Relaxed point defects in MnIr2 (I41/amd)

Each is one defect in a periodic cell, named by the atoms that it adds and removes. Nearby atoms may have rearranged, and its site needn't be the most stable one. Unless it was free, the lattice is the bulk crystal's, which may come from another functional.

One Mn vacancy (Ir72Mn35, net moment 3.6 μB), relaxed in r2SCAN:
107
Lattice="11.3969 0 0 -5.6984 -5.6984 11.5083 0 -22.7938 23.0166" pbc="T T T"
Ir 0 -0.944 0.953
Ir 0 -2.836 2.893
Ir 0 -4.749 4.809
Ir 3.803 -4.749 4.809
Ir 7.594 -4.749 4.809
Mn 1.906 -2.856 4.774
Mn 9.491 -2.856 4.774
Mn 5.698 -2.844 4.779
Mn 3.787 -6.664 6.733
Mn 7.61 -6.664 6.733
Mn 0 -6.645 6.738
Ir 1.904 -4.749 6.704
Ir 5.698 -4.749 6.706
Ir 9.493 -4.749 6.704
Ir 5.698 -6.653 8.632
Ir -1.902 -6.647 8.635
Ir 1.902 -6.647 8.635
Ir 0 -4.749 8.627
Ir 3.802 -4.749 8.63
Ir 7.595 -4.749 8.63
Mn 0 -6.668 10.512
Mn 3.8 -6.647 10.532
Mn 7.597 -6.647 10.532
Ir -1.905 -8.551 10.559
Ir 1.905 -8.551 10.559
Ir 5.698 -8.548 10.563
Mn 0 -12.344 12.486
Mn 3.801 -12.347 12.489
Mn 7.596 -12.347 12.489
Ir 1.899 -10.447 12.455
Ir 5.698 -10.447 12.46
Ir 9.498 -10.447 12.455
Mn 0 -8.55 12.486
Mn -3.801 -8.547 12.489
Mn 3.801 -8.547 12.489
Ir -1.897 -6.648 12.455
Ir 1.897 -6.648 12.455
Ir 0 -14.244 14.396
Ir 3.797 -14.249 14.39
Ir 7.6 -14.249 14.39
Ir 5.698 -12.36 14.401
Ir 1.899 -12.346 14.383
Ir 9.498 -12.346 14.383
Ir -3.8 -10.447 14.386
Ir 0 -10.447 14.389
Ir 3.8 -10.447 14.386
Ir -1.899 -8.548 14.383
Ir 1.899 -8.548 14.383
Mn 3.848 -16.146 16.333
Mn 7.549 -16.146 16.333
Ir -1.905 -14.253 16.317
Ir 1.905 -14.253 16.317
Ir 5.698 -14.225 16.339
Mn 0 -12.352 16.287
Mn 3.792 -12.34 16.283
Mn 7.605 -12.34 16.283
Mn -1.914 -16.146 18.245
Mn 1.914 -16.146 18.245
Ir 0 -14.254 18.21
Ir 3.818 -14.237 18.214
Ir 7.579 -14.237 18.214
Ir 0 -19.94 20.14
Ir 3.797 -19.946 20.144
Ir 7.6 -19.946 20.144
Ir 1.904 -18.041 20.132
Ir 5.698 -18.032 20.127
Ir 9.493 -18.041 20.132
Ir 0 -16.146 20.143
Ir 3.843 -16.146 20.101
Ir 7.554 -16.146 20.101
Ir -1.904 -14.25 20.132
Ir 1.904 -14.25 20.132
Ir 5.698 -14.259 20.127
Mn 1.898 -19.946 22.04
Mn 5.698 -19.925 22.02
Mn 9.499 -19.946 22.04
Mn -1.915 -16.146 22.017
Mn 1.915 -16.146 22.017
Mn 5.698 -16.146 22.022
Ir 0 -21.844 22.073
Ir 3.805 -21.844 22.071
Ir 7.592 -21.844 22.071
Ir -3.794 -18.042 22.068
Ir 0 -18.045 22.071
Ir 3.794 -18.042 22.068
Mn -1.899 -21.844 24.001
Mn 1.899 -21.844 24.001
Mn 5.698 -21.844 23.999
Ir 0 -19.95 23.97
Ir 3.802 -19.945 23.964
Ir 7.595 -19.945 23.964
Ir -1.902 -23.741 25.899
Ir 1.902 -23.741 25.899
Ir 5.698 -23.746 25.904
Ir -3.796 -21.844 25.891
Ir 0 -21.844 25.932
Ir 3.796 -21.844 25.891
Ir 0 -23.765 27.848
Ir -3.793 -23.737 27.825
Ir 3.793 -23.737 27.825
Mn 5.698 -21.844 27.792
Mn -3.787 -25.627 29.749
Mn 3.787 -25.627 29.749
Ir -1.88 -23.752 29.723
Ir 1.88 -23.752 29.723
Ir 5.698 -23.736 29.718
Mn 0 -25.647 29.755

One Ir vacancy (Ir71Mn36, net moment 0.8 μB), relaxed in r2SCAN:
107
Lattice="11.3969 0 0 -5.6984 -5.6984 11.5083 0 -22.7938 23.0166" pbc="T T T"
Ir 0 -0.928 0.975
Ir 0 -2.838 2.877
Ir 3.777 -2.831 2.874
Ir 7.62 -2.831 2.874
Ir 0 -4.749 4.807
Ir 3.797 -4.749 4.803
Ir 7.6 -4.749 4.803
Mn 1.903 -2.854 4.781
Mn 9.494 -2.854 4.781
Mn 5.698 -2.841 4.768
Mn 3.8 -6.648 6.732
Mn 7.597 -6.648 6.732
Ir 1.9 -4.749 6.705
Ir 5.698 -4.749 6.699
Ir 9.496 -4.749 6.705
Ir 1.897 -6.651 8.63
Ir 9.5 -6.651 8.63
Ir 5.698 -6.647 8.636
Ir 0 -4.749 8.621
Ir 3.802 -4.749 8.632
Ir 7.595 -4.749 8.632
Mn 0 -6.651 10.527
Mn 3.793 -6.642 10.529
Mn 7.604 -6.642 10.529
Ir -1.901 -8.549 10.563
Ir 1.901 -8.549 10.563
Ir 5.698 -8.537 10.577
Mn 0 -12.351 12.494
Mn 3.796 -12.346 12.486
Mn 7.601 -12.346 12.486
Ir -1.891 -10.447 12.462
Ir 1.891 -10.447 12.462
Ir 5.698 -10.447 12.46
Mn -3.796 -8.549 12.486
Mn 0 -8.543 12.494
Mn 3.796 -8.549 12.486
Ir -1.895 -6.64 12.453
Ir 1.895 -6.64 12.453
Ir 1.922 -12.365 14.382
Ir 5.698 -12.358 14.385
Ir 9.475 -12.365 14.382
Ir -3.795 -10.447 14.385
Ir 0 -10.447 14.388
Ir 3.795 -10.447 14.385
Ir 1.909 -14.26 16.315
Ir 9.488 -14.26 16.315
Ir 5.698 -14.223 16.299
Mn 0 -12.355 16.277
Mn 3.795 -12.342 16.289
Mn 7.602 -12.342 16.289
Mn -1.899 -16.146 18.246
Mn 1.899 -16.146 18.246
Mn 5.698 -16.146 18.224
Ir 3.796 -14.257 18.206
Ir 7.601 -14.257 18.206
Ir 0 -14.246 18.211
Mn 5.698 -12.362 18.226
Ir 0 -19.946 20.144
Ir 3.801 -19.941 20.138
Ir 7.596 -19.941 20.138
Ir 1.898 -18.048 20.136
Ir 5.698 -18.043 20.133
Ir 9.499 -18.048 20.136
Ir -3.802 -16.146 20.144
Ir 3.802 -16.146 20.144
Ir -1.898 -14.243 20.136
Ir 1.898 -14.243 20.136
Ir 5.698 -14.248 20.133
Ir 0 -16.146 20.168
Mn 1.906 -19.951 22.037
Mn 9.491 -19.951 22.037
Mn 5.698 -19.941 22.035
Mn -1.902 -16.146 22.043
Mn 1.902 -16.146 22.043
Mn 5.698 -16.146 22.04
Ir 0 -21.844 22.095
Ir 3.802 -21.844 22.062
Ir 7.595 -21.844 22.062
Ir 0 -18.055 22.086
Ir -3.798 -18.044 22.072
Ir 3.798 -18.044 22.072
Mn -1.876 -21.844 24.036
Mn 1.876 -21.844 24.036
Mn 5.698 -21.844 23.992
Ir 0 -19.967 23.992
Ir 3.804 -19.953 23.961
Ir 7.593 -19.953 23.961
Ir -1.867 -23.736 25.894
Ir 1.867 -23.736 25.894
Ir 5.698 -23.727 25.901
Ir -3.778 -21.844 25.89
Ir 3.778 -21.844 25.89
Ir -1.867 -19.953 25.894
Ir 1.867 -19.953 25.894
Ir 5.698 -19.961 25.901
Mn -1.847 -21.844 27.748
Mn 1.847 -21.844 27.748
Ir 0 -23.766 27.808
Ir -3.79 -23.73 27.824
Ir 3.79 -23.73 27.824
Mn 5.698 -21.844 27.793
Mn -3.8 -25.643 29.749
Mn 0 -25.628 29.735
Mn 3.8 -25.643 29.749
Ir -1.902 -23.733 29.715
Ir 1.902 -23.733 29.715
Ir 5.698 -23.743 29.719
